Relaxed surfaces of SnV4O12 (C2)

Miller indices refer to the conventional cell with roughly a = 10.4 Å, b = 9.2 Å, c = 6.0 Å, beta = 110.9°. A slab's termination, or an adsorbate's site, needn't be the most stable one. Unless it was free, the lattice is the bulk crystal's, which may come from another functional.

A (110) slab (24 O, 2 Sn and 8 V atoms), relaxed in r2SCAN with the first 16 atoms held:
34
Lattice="5.8664 0 0 1.7482 6.5447 0 0 0 29.1073" pbc="T T F"
O 2.132 2.956 11.639
V 2.174 1.615 12.482
O 6.633 5.941 12.594
O 0.64 1.502 13.439
O 3.661 1.64 13.501
V 5.051 0.613 13.735
O 3.735 5.293 13.806
V 3.693 4.553 15.206
O 2.206 3.535 15.258
O 6.809 6.533 15.301
O 5.226 3.607 15.391
V 6.682 3.379 16.3
O 3.428 5.734 16.401
O 0.805 1.864 17.041
Sn 1.748 6.509 17.208
O 6.848 4.608 17.427
O 1.625 4.517 6.922
V 1.524 4.011 8.404
O 5.915 2.988 8.534
O 3.076 3.154 8.792
O 7.031 5.378 9.415
V 4.57 2.888 9.641
O 4.637 1.372 10.375
O 4.849 4.167 10.711
Sn 5.775 5.976 10.825
O 2.329 0.324 11.328
O 4.134 0.761 17.81
O 3.842 3.432 17.834
V 3.898 2.159 18.81
O 2.475 6.416 19.07
O 2.429 2.069 19.77
O 5.33 2.243 19.831
V 0.903 1.22 20.138
O 0.92 0.697 21.626

A (100) slab (36 O, 3 Sn and 12 V atoms), relaxed in r2SCAN:
51
Lattice="5.8664 0 0 0 8.9005 0 0 0 31.1959" pbc="T T F"
O 5.575 6.104 6.989
O 4.027 3.86 7.189
O 2.577 1.539 7.461
O 1.087 3.839 7.655
V 5.442 4.751 7.773
V 2.646 3.032 7.944
O 5.084 5.12 9.479
O 3.021 3.053 9.661
Sn 4.012 4.255 10.859
O 4.888 2.84 12.019
O 2.351 4.58 11.958
O 0.463 8.096 12.083
O 4.837 5.682 12.17
O 3.465 8.134 12.243
O 1.928 1.529 12.349
V 4.909 7.28 12.69
V 1.918 0 12.776
V 5.035 2.853 13.704
V 2.142 4.5 13.651
O 0.614 3.678 14.171
O 2.094 5.983 14.19
O 5.052 1.297 14.328
O 3.632 3.706 14.288
O 5.078 7.327 14.359
O 1.659 8.849 14.459
Sn 0 8.76 15.598
O 4.207 8.849 16.737
O 0.789 7.327 16.837
O 0.815 1.297 16.868
O 2.234 3.706 16.908
O 5.252 3.678 17.025
O 3.772 5.983 17.005
V 0.832 2.853 17.492
V 3.725 4.5 17.544
V 3.948 0 18.42
V 0.957 7.28 18.506
O 3.938 1.529 18.847
O 1.029 5.682 19.026
O 2.401 8.134 18.953
O 5.403 8.096 19.113
O 0.978 2.84 19.177
O 3.516 4.58 19.238
Sn 1.855 4.255 20.337
O 2.845 3.053 21.535
O 0.782 5.12 21.717
V 3.22 3.032 23.251
V 0.425 4.751 23.422
O 4.779 3.839 23.541
O 3.289 1.539 23.735
O 1.839 3.86 24.007
O 0.291 6.104 24.207

A (11-1) slab (36 O, 3 Sn and 12 V atoms), relaxed in r2SCAN with the first 23 atoms held:
51
Lattice="6.7741 0 0 -0.587 7.7103 0 0 0 29.5593" pbc="T T F"
V 4.878 5.422 11.706
O 1.941 3.699 12.077
O 2.441 0.68 12.488
O 3.644 6.299 12.545
O 5.48 4.187 12.685
O 4.894 1.405 13.181
V 3.726 0.172 13.264
V 1.785 3.71 13.802
O 0.555 2.672 14.269
O 1.276 5.285 14.349
Sn 5.294 2.991 14.364
O 5.957 7.059 14.442
O 3.251 3.285 14.519
O 3.318 0.071 15.017
V -0.092 5.954 15.315
O 5.61 4.645 15.477
O 5.17 1.777 16.026
V 3.952 0.729 16.503
O 0.427 6.717 16.875
O 2.717 1.606 17.342
O 0.927 3.698 17.285
O 3.966 7.205 17.482
O 3.38 4.423 17.978
O 3.544 1.128 7.356
O 5.336 3.69 7.731
O 5.878 6.29 8.294
V 3.379 0.951 8.905
V 5.727 4.687 8.884
O 1.387 7.673 9.224
O 4.893 0.487 9.649
O 2.742 2.54 9.605
O 0.561 4.268 9.63
Sn -0.533 7.704 9.708
O 4.437 4.719 10.154
V 1.427 3.075 10.526
O 0.372 1.784 10.634
O 6.154 6.47 11.28
V 2.222 3.187 18.094
O 4.944 2.057 18.576
V 0.229 6.809 18.655
O 5.796 5.731 19.08
Sn 3.739 6 19.199
O 0.351 0.618 19.338
O 1.7 6.33 19.277
O 2.084 2.948 19.839
V 5.508 1.393 19.907
O 4.018 7.701 20.214
O 3.632 4.98 20.912
V 3.334 3.31 21.14
O 4.969 2.478 21.171
O 2.663 3.112 22.542

A (310) slab (48 O, 4 Sn and 16 V atoms), relaxed in r2SCAN with the first 43 atoms held:
68
Lattice="5.8664 0 0 1.7482 14.187 0 0 0 31.5108" pbc="T T F"
O 4.924 4.279 11.586
V 4.934 5.965 11.625
O 2.438 2.954 11.89
O 4.885 1.569 12.524
O 1.68 8.009 12.797
O 5.099 6.538 13.191
O 1.987 0.436 13.301
O 2.132 5.169 13.312
V 2.174 3.591 13.444
O 2.206 12.394 13.782
Sn 5.866 8.327 13.871
O 5.226 12.397 13.933
V 5.051 2.124 14.096
O 0.64 3.05 14.243
V 3.693 13.322 14.204
O 3.661 3.144 14.36
O 6.672 10.09 14.597
V 6.682 11.776 14.635
O 4.187 8.766 14.901
O 5.061 0.849 15.199
O 6.633 7.38 15.534
O 3.428 13.821 15.808
O 6.848 12.349 16.201
O 3.735 6.247 16.312
O 3.88 10.98 16.323
V 3.922 9.402 16.455
O 2.206 4.018 16.793
O 5.226 4.021 16.944
Sn 1.748 14.138 16.881
V 6.799 7.936 17.106
V 3.693 4.946 17.215
O 2.388 8.861 17.253
O 5.409 8.955 17.371
O 0.805 1.714 17.607
V 0.816 3.4 17.646
O 4.187 0.39 17.911
O 0.943 6.66 18.21
O 2.515 13.191 18.545
O 3.428 5.445 18.818
O 0.981 3.973 19.212
O 3.88 2.604 19.334
V 3.922 1.026 19.466
Sn 1.748 5.762 19.892
O 5.708 3.002 6.674
O 4.152 0.917 7.508
V 5.57 1.931 7.816
O 1.212 1.017 7.957
V 2.776 0.349 8.484
O 4.469 12.963 8.482
O 5.217 2.776 9.338
O 3.15 0.901 10.1
O 1.923 8.778 10.237
O 6.331 6.559 10.774
Sn 4.098 2.434 10.903
O 3.508 6.653 10.915
V 1.938 7.509 11.158
V 2.672 13.76 20.166
O 2.449 0.482 20.262
O 5.342 0.587 20.416
O 6.44 7.014 20.819
O 2.694 12.524 21.145
O 2.701 5.163 21.494
V 6.115 7.436 22.522
O 5.962 8.994 22.627
V 3.054 5.824 23.087
O 4.626 6.653 23.063
O 1.689 6.917 23.408
O 3.072 4.659 24.139
